Relaxed structures: I4/mmm NbGa3(112) on P-3m1 CaMg2As2(0001)

3 cells of NbGa3(112) on 5 of CaMg2As2(0001), with [1-31] along [1-100]; the film is strained by +2.8% and −3.2% in the plane and +0.1% along its normal. The learned potential PET-MAD placed the film on the substrate, for up to three pairs of terminations. DFT then relaxed up to 6 Å on each side of the interface, with the rest of the substrate held and the rest of the film rigid, and the same atoms of each slab alone.

The interface (30 As, 15 Ca, 54 Ga, 30 Mg and 18 Nb atoms), relaxed in r2SCAN+rVV10:
147
Lattice="0 7.5092 0 -10.8386 -3.7546 0 0 0 48" pbc="T T F"
Mg -8.674 -2.499 7.294
Mg -6.506 1.256 7.294
Mg -2.171 1.256 7.294
Mg -4.338 5.011 7.294
Mg -0.003 5.011 7.294
As -6.505 -1.248 7.913
As -8.673 2.506 7.913
As -4.337 2.506 7.913
As -0.002 2.506 7.913
As -2.17 6.261 7.913
Ca -10.835 -3.75 9.747
Ca -8.667 0.004 9.747
Ca -4.332 0.004 9.747
Ca -6.5 3.759 9.747
Ca -2.164 3.759 9.747
As -8.671 -2.504 11.495
As -6.503 1.251 11.495
As -2.167 1.251 11.495
As -4.335 5.006 11.495
As 0 5.006 11.495
Mg -6.503 -1.252 12.313
Mg -8.671 2.503 12.313
Mg -4.335 2.503 12.313
Mg 0 2.503 12.313
Mg -2.168 6.258 12.313
Mg -8.671 -2.503 14.215
Mg -6.503 1.251 14.215
Mg -2.168 1.252 14.215
Mg -4.335 5.006 14.215
Mg 0 5.006 14.215
As -6.503 -1.252 15.034
As -8.671 2.503 15.034
As -4.335 2.503 15.034
As 0 2.503 15.034
As -2.168 6.258 15.034
Ca -8.671 0 16.814
Ca -4.335 0 16.814
Ca 0 0 16.814
Ca -6.503 3.755 16.814
Ca -2.168 3.755 16.814
As -8.671 -2.503 18.594
As -6.503 1.251 18.594
As -2.168 1.252 18.594
As -4.335 5.006 18.594
As 0 5.006 18.594
Mg -6.503 -1.252 19.413
Mg -8.671 2.503 19.413
Mg -4.335 2.503 19.413
Mg 0 2.503 19.413
Mg -2.168 6.258 19.413
Mg -8.671 -2.503 21.315
Mg -6.503 1.251 21.315
Mg -2.168 1.252 21.315
Mg -4.335 5.006 21.315
Mg 0 5.006 21.315
As -10.819 -1.253 22.117
As -8.642 2.519 22.14
As -4.356 2.505 22.138
As -2.179 6.265 22.093
As -6.507 -1.264 22.172
Ca -10.829 -3.742 23.828
Ca -2.197 3.776 23.816
Ca -8.611 0.02 23.895
Ca -4.357 -0.019 23.913
Ca -6.479 3.77 24.007
As -10.809 1.267 25.301
As -2.183 1.232 25.452
As -6.521 1.315 25.783
As -4.229 5.043 25.762
As -8.744 -2.465 26.227
Mg -0.138 2.652 26.301
Mg -1.989 6.204 26.376
Mg -8.798 2.33 26.465
Mg -4.299 2.522 26.458
Mg -6.294 -1.142 26.693
Ga -2.025 1.018 28.083
Ga -1.266 3.746 28.576
Ga -4.541 0.144 28.657
Ga -8.424 3.732 28.676
Ga -9.466 0.731 28.902
Nb -6.746 1.642 28.888
Ga -5.815 4.404 28.908
Ga -0.517 6.534 28.872
Nb -10.343 -1.993 29.042
Ga -7.666 -1.07 29.014
Nb -3.239 5.412 28.957
Ga -3.936 2.601 29.093
Ga -1.417 1.804 31.005
Ga -8.562 1.827 31.137
Ga -4.963 5.587 31.136
Ga -2.167 6.642 31.059
Ga -9.424 -0.948 31.214
Ga -6.724 -0.043 31.197
Ga -5.819 2.773 31.159
Ga -10.367 3.716 31.168
Ga -3.12 3.739 31.224
Nb -7.672 4.604 31.224
Nb -0.445 4.643 31.165
Nb -4.098 0.836 31.324
Ga -10.297 1.881 33.442
Ga -0.379 2.804 33.437
Ga -9.415 -2.823 33.469
Ga -6.669 -1.867 33.455
Ga -3.976 -0.952 33.469
Nb -8.499 -0.002 33.5
Nb -1.281 -0.022 33.502
Ga -5.792 0.93 33.505
Ga -3.033 1.91 33.461
Ga -7.59 2.804 33.474
Nb -4.891 3.735 33.498
Ga -2.174 4.709 33.478
Ga -8.438 -1.803 35.77
Nb -5.729 -0.87 35.763
Ga -10.244 0.064 35.759
Ga -3.018 0.064 35.759
Ga -7.537 1.006 35.764
Ga -0.311 1.006 35.764
Ga -4.825 1.951 35.77
Nb -9.342 2.884 35.763
Nb -2.116 2.884 35.763
Ga -6.631 3.819 35.759
Ga -3.924 4.76 35.764
Ga -1.212 5.706 35.77
Nb -10.172 -1.685 38.034
Ga -4.839 0.102 38.047
Nb -6.559 2.07 38.034
Ga -8.452 3.856 38.047
Ga -1.226 3.856 38.047
Nb -2.946 5.824 38.034
Ga -7.499 -0.766 38.079
Ga -9.285 1.095 38.069
Ga -2.06 1.095 38.069
Ga -3.886 2.989 38.079
Ga -5.672 4.849 38.069
Ga -0.273 6.744 38.079
Nb -7.43 -2.556 40.177
Nb -3.817 1.199 40.177
Nb -0.204 4.953 40.177
Ga -4.725 -1.592 40.344
Ga -8.338 2.163 40.344
Ga -1.112 2.163 40.344
Ga -10.087 -3.495 40.375
Ga -6.474 0.26 40.375
Ga -2.861 4.014 40.375
Ga -9.219 -0.659 40.767
Ga -1.993 -0.659 40.767
Ga -5.606 3.096 40.767

The strained slab of I4/mmm NbGa3(112) alone (54 Ga and 18 Nb atoms), relaxed in r2SCAN+rVV10:
72
Lattice="0 7.5092 0 -10.8386 -3.7546 0 0 0 25.6" pbc="T T F"
Ga -4.972 -0.039 6.72
Ga -8.584 3.716 6.719
Ga -1.359 3.715 6.72
Ga -7.747 -1.028 6.984
Ga -9.482 0.825 7.013
Ga -2.257 0.825 7.013
Ga -4.135 2.727 6.984
Ga -5.869 4.58 7.013
Ga -0.522 6.481 6.984
Nb -10.394 -1.929 7.234
Nb -6.781 1.826 7.234
Nb -3.168 5.581 7.234
Ga -9.339 -0.843 9.335
Ga -6.714 0.001 9.299
Ga -8.542 1.891 9.329
Ga -1.316 1.891 9.328
Ga -5.726 2.912 9.335
Ga -10.327 3.755 9.299
Ga -3.101 3.755 9.299
Ga -4.929 5.646 9.329
Ga -2.113 6.666 9.336
Nb -4.036 0.916 9.376
Nb -7.649 4.67 9.376
Nb -0.424 4.67 9.376
Ga -9.399 -2.741 11.627
Ga -6.668 -1.786 11.618
Ga -3.959 -0.856 11.632
Ga -5.787 1.014 11.626
Ga -10.281 1.968 11.618
Ga -3.055 1.968 11.618
Ga -7.572 2.898 11.632
Ga -0.346 2.898 11.632
Ga -2.174 4.768 11.626
Nb -8.484 0.081 11.676
Nb -1.258 0.082 11.676
Nb -4.871 3.836 11.676
Ga -8.419 -1.716 13.935
Nb -5.71 -0.783 13.927
Ga -10.224 0.152 13.923
Ga -2.998 0.152 13.923
Ga -7.518 1.093 13.928
Ga -0.292 1.093 13.928
Ga -4.806 2.039 13.935
Nb -9.322 2.972 13.927
Nb -2.097 2.972 13.927
Ga -6.611 3.906 13.923
Ga -3.905 4.848 13.928
Ga -1.193 5.794 13.935
Nb -10.152 -1.597 16.199
Ga -7.479 -0.678 16.243
Ga -4.82 0.189 16.211
Ga -9.266 1.182 16.233
Ga -2.04 1.182 16.233
Nb -6.539 2.157 16.199
Ga -3.867 3.076 16.243
Ga -8.433 3.944 16.211
Ga -1.207 3.944 16.211
Ga -5.653 4.937 16.233
Nb -2.926 5.912 16.199
Ga -0.254 6.831 16.243
Nb -7.41 -2.468 18.341
Nb -3.797 1.286 18.341
Nb -0.185 5.041 18.341
Ga -10.068 -3.407 18.539
Ga -4.706 -1.504 18.509
Ga -6.455 0.347 18.539
Ga -8.319 2.25 18.509
Ga -1.093 2.25 18.509
Ga -2.842 4.102 18.539
Ga -9.199 -0.571 18.931
Ga -1.974 -0.571 18.931
Ga -5.586 3.183 18.931
